Relaxed crystal structures

GdYGa2Al2 (P-6m2), relaxed in r2SCAN:
{"group": "P-6m2", "cell": {"a": 4.247, "c": 8.322}, "sites": [["Gd", "1a", 0, 0, 0], ["Y", "1b", 0, 0, 0.5], ["Al", "2h", "1/3", "2/3", 0.2519], ["Ga", "2i", "2/3", "1/3", 0.2511]]}

Gd3ZnGa2Al3 (P-62m), relaxed in r2SCAN:
{"group": "P-62m", "cell": {"a": 7.684, "c": 3.692}, "sites": [["Gd", "3f", 0.6648, 0, 0], ["Al", "3g", 0.3293, 0, 0.5], ["Ga", "2d", "1/3", "2/3", 0.5], ["Zn", "1b", 0, 0, 0.5]]}
